Relaxed surfaces of MnCa2F6 (I4/mmm)

Miller indices refer to the conventional cell with roughly a = 3.8 Å, c = 15.9 Å. A slab's termination, or an adsorbate's site, needn't be the most stable one. Unless it was free, the lattice is the bulk crystal's, which may come from another functional.

A (103) slab (16 Ca, 48 F and 8 Mn atoms), relaxed in r2SCAN+rVV10+U with the first 36 atoms held:
72
Lattice="7.5316 0 0 1.8829 9.8014 0 0 0 25.8643" pbc="T T F"
F 1.883 3.273 10.624
F 5.649 3.273 10.624
F 1.883 9.756 10.588
F 5.649 9.756 10.588
F 3.766 6.592 10.661
F 7.532 6.592 10.661
Ca 1.883 1.07 11.374
Ca 5.649 1.07 11.374
Ca 3.766 4.391 11.413
Ca 7.532 4.391 11.413
Mn 1.883 7.631 11.393
Mn 5.649 7.631 11.393
F 3.766 8.67 12.126
F 7.532 8.67 12.126
F 3.766 2.188 12.163
F 7.532 2.188 12.163
F 1.883 5.507 12.199
F 5.649 5.507 12.199
F 1.883 1.103 13.702
F 5.649 1.103 13.702
F 3.766 4.422 13.738
F 7.532 4.422 13.738
F 1.883 7.585 13.665
F 5.649 7.585 13.665
Ca 3.766 2.221 14.49
Ca 7.532 2.221 14.49
Mn 1.883 5.461 14.471
Mn 5.649 5.461 14.471
Ca 3.766 8.701 14.452
Ca 7.532 8.701 14.452
F 3.766 0.018 15.24
F 7.532 0.018 15.24
F 3.766 6.5 15.204
F 7.532 6.5 15.204
F 1.883 3.336 15.277
F 5.649 3.336 15.277
F 3.766 2.029 7.549
F 7.532 2.029 7.549
F 1.883 5.474 7.486
F 5.649 5.474 7.486
F 3.765 8.813 7.593
F 7.531 8.813 7.593
Ca 1.883 3.23 8.288
Ca 5.649 3.23 8.288
Ca 3.766 6.581 8.308
Ca 7.532 6.581 8.308
Mn 1.883 9.798 8.383
Mn 5.649 9.798 8.383
F 1.883 1.056 9.1
F 5.649 1.056 9.1
F 3.766 4.357 9.064
F 7.532 4.357 9.064
F 1.883 7.67 9.139
F 5.648 7.67 9.139
F 1.883 5.422 16.725
F 5.649 5.422 16.725
F 3.766 2.235 16.765
F 7.531 2.235 16.765
F 3.766 8.735 16.8
F 7.532 8.735 16.8
Mn 1.883 3.294 17.481
Mn 5.649 3.294 17.481
Ca 3.766 0.06 17.576
Ca 7.532 0.06 17.576
Ca 3.766 6.511 17.556
Ca 7.532 6.511 17.556
F 1.883 1.261 18.316
F 5.649 1.261 18.316
F 3.766 4.279 18.271
F 7.532 4.279 18.271
F 1.883 7.618 18.378
F 5.649 7.618 18.378

A (102) slab (24 Ca, 72 F and 12 Mn atoms), relaxed in r2SCAN+rVV10+U with the first 48 atoms held:
108
Lattice="7.5316 0 0 0 17.7021 0 0 0 25.7849" pbc="T T F"
F 1.883 2.022 10.918
F 5.649 2.022 10.918
Mn 1.883 6.448 10.918
Mn 5.649 6.448 10.918
F 1.883 10.873 10.918
F 5.649 10.873 10.918
Ca 0 3.261 11.5
Ca 3.766 3.261 11.5
F 0 7.599 11.459
F 3.766 7.599 11.459
F 0 16.45 11.459
F 3.766 16.45 11.459
Ca 1.883 17.685 12.04
Ca 5.649 17.685 12.04
F 1.883 4.496 12.081
F 5.649 4.496 12.081
F 1.883 13.347 12.081
F 5.649 13.347 12.081
F 0 1.221 12.622
F 3.766 1.221 12.622
F 0 10.072 12.622
F 3.766 10.072 12.622
Mn 0 14.498 12.622
Mn 3.766 14.498 12.622
F 1.883 6.797 13.163
F 5.649 6.797 13.163
Ca 1.883 11.311 13.204
Ca 5.649 11.311 13.204
F 1.883 15.648 13.163
F 5.649 15.648 13.163
Ca 0 8.033 13.744
Ca 3.766 8.033 13.744
F 0 3.695 13.785
F 3.766 3.695 13.785
F 0 12.546 13.785
F 3.766 12.546 13.785
F 1.883 0.42 14.326
F 5.649 0.42 14.326
Mn 1.883 4.846 14.326
Mn 5.649 4.846 14.326
F 1.883 9.271 14.326
F 5.649 9.271 14.326
Ca 0 1.658 14.908
Ca 3.766 1.658 14.908
F 0 5.996 14.867
F 3.766 5.996 14.867
F 0 14.847 14.867
F 3.766 14.847 14.867
F 1.883 3.463 7.413
F 5.649 3.463 7.413
F 0 0.182 8.087
F 3.766 0.182 8.087
Ca 0 4.687 8.182
Ca 3.765 4.687 8.182
Ca 1.883 1.466 8.621
Ca 5.649 1.466 8.621
F 1.883 5.854 8.637
F 5.648 5.854 8.637
F 1.883 14.961 8.662
F 5.648 14.961 8.662
F 0 11.695 9.139
F 3.766 11.695 9.139
F 0 2.71 9.217
F 3.766 2.71 9.217
Mn 0 16.051 9.29
Mn 3.766 16.051 9.29
F 1.883 8.416 9.82
F 5.649 8.416 9.82
Ca 1.883 12.902 9.775
Ca 5.649 12.902 9.775
F 1.883 17.227 9.812
F 5.649 17.227 9.812
Ca 0 9.634 10.333
Ca 3.766 9.634 10.333
F 0 5.256 10.381
F 3.766 5.256 10.381
F 0 14.132 10.398
F 3.766 14.132 10.398
F 1.932 2.924 15.433
F 5.698 2.924 15.433
F 1.874 11.747 15.434
F 5.64 11.747 15.434
Ca 1.881 16.073 15.483
Ca 5.647 16.073 15.483
F 3.741 8.538 16.038
F 7.507 8.538 16.038
Mn 3.76 12.92 15.966
Mn 7.526 12.92 15.966
F 3.761 17.27 16.061
F 7.527 17.27 16.061
F 1.795 5.301 16.507
F 5.56 5.301 16.507
Ca 1.862 9.787 16.612
Ca 5.628 9.787 16.612
F 1.883 14.008 16.591
F 5.648 14.008 16.591
F 3.751 11.075 17.149
F 7.517 11.075 17.149
F 0.167 2.449 17.242
F 3.933 2.449 17.242
Ca 3.704 6.555 17.195
Ca 7.469 6.555 17.195
Mn 2.017 3.46 17.516
Mn 5.783 3.46 17.516
F 1.833 7.75 17.801
F 5.599 7.75 17.801
F 3.43 4.667 18.418
F 7.196 4.667 18.418

A (101) slab (12 Ca, 36 F and 6 Mn atoms), relaxed in r2SCAN+rVV10+U with the first 18 atoms held:
54
Lattice="7.5316 0 0 -1.8829 8.2283 0 0 0 25.4357" pbc="T T F"
F 1.883 8.174 11.176
F 5.649 8.174 11.176
Ca 1.883 1.274 11.488
Ca 5.649 1.274 11.488
F 0 2.606 11.801
F 3.766 2.606 11.801
F 0 5.267 12.427
F 3.766 5.267 12.427
Mn 1.883 6.505 12.718
Mn 5.649 6.505 12.718
F 0 7.743 13.009
F 3.766 7.743 13.009
F 1.883 2.175 13.634
F 5.649 2.175 13.634
Ca 0 3.507 13.947
Ca 3.766 3.507 13.947
F 1.883 4.836 14.26
F 5.649 4.836 14.26
F -0.001 0.532 7.553
F 3.765 0.532 7.553
Ca 1.883 1.935 7.9
Ca 5.648 1.935 7.9
F 0 3.204 7.968
F 3.766 3.204 7.968
F 0 6.19 8.73
F 3.766 6.19 8.73
Mn 1.883 7.304 9.138
Mn 5.649 7.304 9.138
F 1.883 0.363 9.427
F 5.648 0.363 9.427
F 1.883 3.017 9.9
F 5.649 3.017 9.9
Ca 0 4.358 10.144
Ca 3.766 4.358 10.144
F 1.883 5.655 10.581
F 5.649 5.655 10.581
F 1.883 7.355 14.855
F 5.648 7.355 14.855
Ca 1.882 0.423 15.292
Ca 5.648 0.423 15.292
F 0 1.764 15.536
F 3.766 1.764 15.536
F 0 4.418 16.008
F 3.766 4.418 16.008
Mn 1.882 5.705 16.298
Mn 5.648 5.705 16.298
F 0 6.82 16.706
F 3.765 6.82 16.706
F 1.883 1.578 17.467
F 5.649 1.578 17.467
Ca 0 2.847 17.535
Ca 3.766 2.847 17.535
F 1.883 4.249 17.882
F 5.649 4.249 17.882

A (001) slab (8 Ca, 24 F and 4 Mn atoms), relaxed in r2SCAN+rVV10+U with the first 16 atoms held:
36
Lattice="5.3257 0 0 0 5.3257 0 0 0 31.04" pbc="T T F"
F 1.331 1.331 12.787
F 3.994 1.331 12.787
F 1.331 3.994 12.787
F 3.994 3.994 12.787
Ca 0 0 14.155
Ca 2.663 2.663 14.155
F 1.331 1.331 15.52
F 3.994 1.331 15.52
F 1.331 3.994 15.52
F 3.994 3.994 15.52
Mn 2.663 0 16.792
Mn 0 2.663 16.792
F 1.331 1.331 18.063
F 3.994 1.331 18.063
F 1.331 3.994 18.063
F 3.994 3.994 18.063
F 3.994 1.331 7.784
F 1.331 3.994 7.784
Mn 0 0 8.713
Mn 2.663 2.663 8.713
F 1.331 1.331 9.745
F 3.994 3.994 9.745
F 3.994 1.331 10.231
F 1.331 3.994 10.231
Ca 2.663 0 11.41
Ca 0 2.663 11.41
Ca 0 0 19.431
Ca 2.663 2.663 19.431
F 1.331 1.331 20.682
F 3.994 3.994 20.682
F 3.994 1.331 20.958
F 1.331 3.994 20.958
Ca 2.663 0 22.191
Ca 0 2.663 22.191
F 1.331 1.331 23.295
F 3.994 3.994 23.295

A (001) slab (8 Ca, 24 F and 4 Mn atoms), relaxed in r2SCAN+rVV10+U with the first 14 atoms held:
36
Lattice="5.3257 0 0 0 5.3257 0 0 0 31.04" pbc="T T F"
Ca 0 0 12.883
Ca 2.663 2.663 12.883
F 1.331 1.331 14.248
F 3.994 1.331 14.248
F 1.331 3.994 14.248
F 3.994 3.994 14.248
Mn 2.663 0 15.52
Mn 0 2.663 15.52
F 1.331 1.331 16.792
F 3.994 1.331 16.792
F 1.331 3.994 16.792
F 3.994 3.994 16.792
Ca 0 0 18.157
Ca 2.663 2.663 18.157
Mn 2.663 2.663 8.095
F 1.351 1.351 8.786
F 3.974 1.351 8.786
F 1.351 3.974 8.786
F 3.974 3.974 8.786
Ca 2.663 0 10.141
Ca 0 2.663 10.141
F 1.334 1.334 11.514
F 3.992 1.334 11.514
F 1.334 3.992 11.514
F 3.992 3.992 11.514
F 1.329 1.329 19.526
F 3.997 1.329 19.526
F 1.329 3.997 19.526
F 3.997 3.997 19.526
Ca 2.663 0 20.898
Ca 0 2.663 20.899
F 1.312 1.311 22.254
F 4.014 1.311 22.254
F 1.312 4.014 22.254
F 4.014 4.014 22.254
Mn 0 0 22.945

A (103) slab (24 Ca, 72 F and 12 Mn atoms), relaxed in r2SCAN+rVV10+U with the first 36 atoms held:
108
Lattice="7.5316 0 0 1.8829 9.8014 0 0 0 32.0194" pbc="T T F"
F 1.883 1.103 13.702
F 5.649 1.103 13.702
F 3.766 4.422 13.738
F 7.532 4.422 13.738
F 1.883 7.585 13.665
F 5.649 7.585 13.665
Ca 3.766 2.221 14.49
Ca 7.532 2.221 14.49
Mn 1.883 5.461 14.471
Mn 5.649 5.461 14.471
Ca 3.766 8.701 14.452
Ca 7.532 8.701 14.452
F 3.766 0.018 15.24
F 7.532 0.018 15.24
F 3.766 6.5 15.204
F 7.532 6.5 15.204
F 1.883 3.336 15.277
F 5.649 3.336 15.277
F 1.883 5.415 16.743
F 5.649 5.415 16.743
F 3.766 2.251 16.816
F 7.532 2.251 16.816
F 3.766 8.734 16.779
F 7.532 8.734 16.779
Mn 1.883 3.291 17.548
Mn 5.649 3.291 17.548
Ca 3.766 6.53 17.529
Ca 7.532 6.53 17.529
Ca 3.766 0.051 17.568
Ca 7.532 0.051 17.568
F 3.766 4.33 18.281
F 7.532 4.33 18.281
F 1.883 7.649 18.318
F 5.649 7.649 18.318
F 1.883 1.166 18.354
F 5.649 1.166 18.354
F 3.766 2.017 7.55
F 7.531 2.017 7.55
F 1.883 5.476 7.466
F 5.648 5.476 7.466
F 3.765 8.821 7.587
F 7.531 8.821 7.587
Ca 1.883 3.226 8.273
Ca 5.648 3.226 8.273
Ca 3.765 6.585 8.283
Ca 7.531 6.585 8.283
Mn 1.883 9.795 8.4
Mn 5.648 9.795 8.4
F 3.765 4.356 9.038
F 7.531 4.356 9.038
F 1.883 1.05 9.12
F 5.648 1.05 9.12
F 1.882 7.68 9.125
F 5.648 7.68 9.125
F 1.883 3.292 10.595
F 5.648 3.292 10.595
F 3.765 6.585 10.616
F 7.531 6.585 10.616
F 1.883 9.741 10.63
F 5.648 9.741 10.63
Ca 1.883 1.074 11.393
Ca 5.648 1.074 11.393
Ca 3.766 4.401 11.389
Ca 7.531 4.401 11.389
Mn 1.883 7.621 11.39
Mn 5.648 7.621 11.39
F 3.766 8.651 12.127
F 7.531 8.651 12.127
F 3.766 2.204 12.16
F 7.531 2.204 12.16
F 1.883 5.514 12.192
F 5.648 5.514 12.192
F 1.883 3.237 19.827
F 5.649 3.237 19.827
F 3.766 0.1 19.892
F 7.532 0.1 19.892
F 3.766 6.547 19.86
F 7.532 6.547 19.86
Mn 1.883 1.13 20.629
Mn 5.649 1.13 20.629
Ca 3.766 4.35 20.63
Ca 7.532 4.35 20.63
Ca 1.883 7.677 20.626
Ca 5.649 7.677 20.626
F 3.766 2.167 21.403
F 7.532 2.167 21.403
F 1.883 5.459 21.424
F 5.649 5.459 21.424
F 3.766 8.812 21.389
F 7.532 8.812 21.389
F 1.883 1.071 22.894
F 5.649 1.071 22.894
F 1.883 7.701 22.9
F 5.649 7.701 22.9
F 3.766 4.396 22.981
F 7.532 4.396 22.981
Mn 3.766 8.758 23.619
Mn 7.532 8.758 23.619
Ca 3.766 2.167 23.736
Ca 7.532 2.167 23.736
Ca 1.883 5.525 23.746
Ca 5.649 5.525 23.746
F 1.883 9.732 24.432
F 5.649 9.732 24.432
F 3.766 6.735 24.47
F 7.532 6.735 24.47
F 1.883 3.275 24.553
F 5.649 3.275 24.553
